Relaxed structures: SiSSe

In SiSSe, a fraction x of the Si atoms was replaced by Ge. Every composition used one cell of 12 atoms with 4 of these sites, and the atoms and the lattice relaxed.

Si3GeS4Se4 (P1), relaxed in HSE06+D3 (VASP):
12
Lattice="-2.0538 0.0226 -6.474 0.0072 7.9016 -0.0291 6.2274 0.0056 -0.0745" pbc="T T T"
Si 3.704 6.861 -5.766
Si 0.581 5.016 -5.728
S 4.503 0.85 -5.161
S 1.4 3.111 -5.213
Se 1.61 6.834 -4.852
Se -1.504 5.03 -4.804
Se 2.653 1.095 -1.757
Se 5.663 2.969 -1.791
S 2.743 4.83 -1.378
S -0.349 6.969 -1.339
Si 3.589 2.944 -0.858
Ge 0.492 1.071 -0.819

Si3GeS4Se4 (P1), relaxed in rev-vdW-DF2 (VASP):
12
Lattice="-2.1348 0.0363 -6.3266 0.0109 7.6551 -0.0472 6.2383 0.0089 0.0014" pbc="T T T"
Si 0.438 4.873 -5.529
Si 3.569 6.671 -5.536
S 1.349 2.98 -5.03
S 4.445 0.901 -4.932
Se 4.556 4.804 -4.619
Se 1.436 6.738 -4.639
Se 2.773 0.955 -1.764
Se -0.469 2.974 -1.772
S 2.724 4.723 -1.355
S -0.368 6.691 -1.359
Ge 0.568 1.037 -0.849
Si 3.665 2.853 -0.85

SiGeS2Se2 (P21), relaxed in HSE06+D3 (VASP):
{"group": "P2_1", "cell": {"a": 6.271, "b": 7.964, "c": 6.783, "beta": 106.78}, "sites": [["Ge", "2a", 0.1275, 0.3647, 0.8747], ["S", "2a", 0.2401, 0.6163, 0.799], ["S", "2a", 0.2621, 0.3963, 0.2149], ["Se", "2a", 0.2548, 0.1276, 0.7368], ["Se", "2a", 0.2629, 0.8638, 0.2655], ["Si", "2a", 0.3678, 0.6312, 0.1253]]}

SiGeS2Se2 (P21), relaxed in rev-vdW-DF2 (VASP):
{"group": "P2_1", "cell": {"a": 6.288, "b": 7.677, "c": 6.694, "beta": 108.81}, "sites": [["Ge", "2a", 0.1095, 0.3648, 0.8651], ["S", "2a", 0.2391, 0.6248, 0.7944], ["S", "2a", 0.2646, 0.389, 0.2201], ["Se", "2a", 0.2299, 0.1126, 0.7235], ["Se", "2a", 0.2909, 0.878, 0.2793], ["Si", "2a", 0.3841, 0.6309, 0.1331]]}

SiGe3S4Se4 (P1), relaxed in HSE06+D3 (VASP):
12
Lattice="-2.1137 0.026 -6.5151 0.0108 7.9479 -0.0345 6.3201 0.0088 -0.0473" pbc="T T T"
Ge 0.524 5.05 -5.718
Ge 3.697 6.914 -5.747
S 1.438 3.069 -5.257
S 4.586 0.935 -5.188
Se 4.692 5 -4.821
Se 1.532 6.963 -4.819
Se 2.708 1.095 -1.767
Se 5.759 2.985 -1.79
S 2.805 4.807 -1.416
S -0.325 7.055 -1.394
Si 3.674 2.937 -0.868
Ge 0.534 1.097 -0.842

SiGe3S4Se4 (P1), relaxed in rev-vdW-DF2 (VASP):
12
Lattice="-2.1843 0.043 -6.3426 0.0176 7.6714 -0.0576 6.3409 0.0144 0.0155" pbc="T T T"
Ge 0.383 4.904 -5.501
Ge 3.567 6.694 -5.509
S 1.418 2.945 -5.053
S 4.555 0.98 -4.945
Se 4.533 4.727 -4.566
Se 1.359 6.881 -4.613
Se 2.84 0.943 -1.767
Se -0.46 2.98 -1.789
S 2.797 4.689 -1.407
S -0.33 6.738 -1.425
Ge 0.618 1.05 -0.869
Si 3.764 2.842 -0.863

SiGe3S4Se4 (P1), relaxed in r2SCAN+D3(BJ) (VASP):
12
Lattice="-2.1613 0.0387 -6.361 0.0119 7.7262 -0.0503 6.3022 0.0099 0.0059" pbc="T T T"
Ge 0.421 4.926 -5.534
Ge 3.585 6.736 -5.542
S 1.395 2.965 -5.085
S 4.527 0.964 -4.987
Se 4.561 4.81 -4.607
Se 1.409 6.856 -4.638
Se 2.767 1.001 -1.759
Se -0.499 2.951 -1.767
S 2.791 4.712 -1.396
S -0.329 6.807 -1.405
Ge 0.58 1.059 -0.857
Si 3.708 2.86 -0.856

GeSSe (P21/c), relaxed in HSE06+D3 (VASP):
{"group": "P2_1/c", "cell": {"a": 6.833, "b": 8.016, "c": 6.366, "beta": 107.15}, "sites": [["Ge", "4e", 0.129, 0.1342, 0.1273], ["S", "4e", 0.2099, 0.6111, 0.5101], ["Se", "4e", 0.269, 0.1271, 0.5129]]}

GeSSe (P21/c), relaxed in rev-vdW-DF2 (VASP):
{"group": "P2_1/c", "cell": {"a": 6.712, "b": 7.669, "c": 6.394, "beta": 109.35}, "sites": [["Ge", "4e", 0.1387, 0.1345, 0.1468], ["S", "4e", 0.2169, 0.6192, 0.5121], ["Se", "4e", 0.2824, 0.1086, 0.5413]]}

GeSSe (P21/c), relaxed in r2SCAN+D3(BJ) (VASP):
{"group": "P2_1/c", "cell": {"a": 6.733, "b": 7.735, "c": 6.349, "beta": 108.99}, "sites": [["Ge", "4e", 0.136, 0.1342, 0.1399], ["S", "4e", 0.2135, 0.6178, 0.5129], ["Se", "4e", 0.2793, 0.117, 0.5317]]}
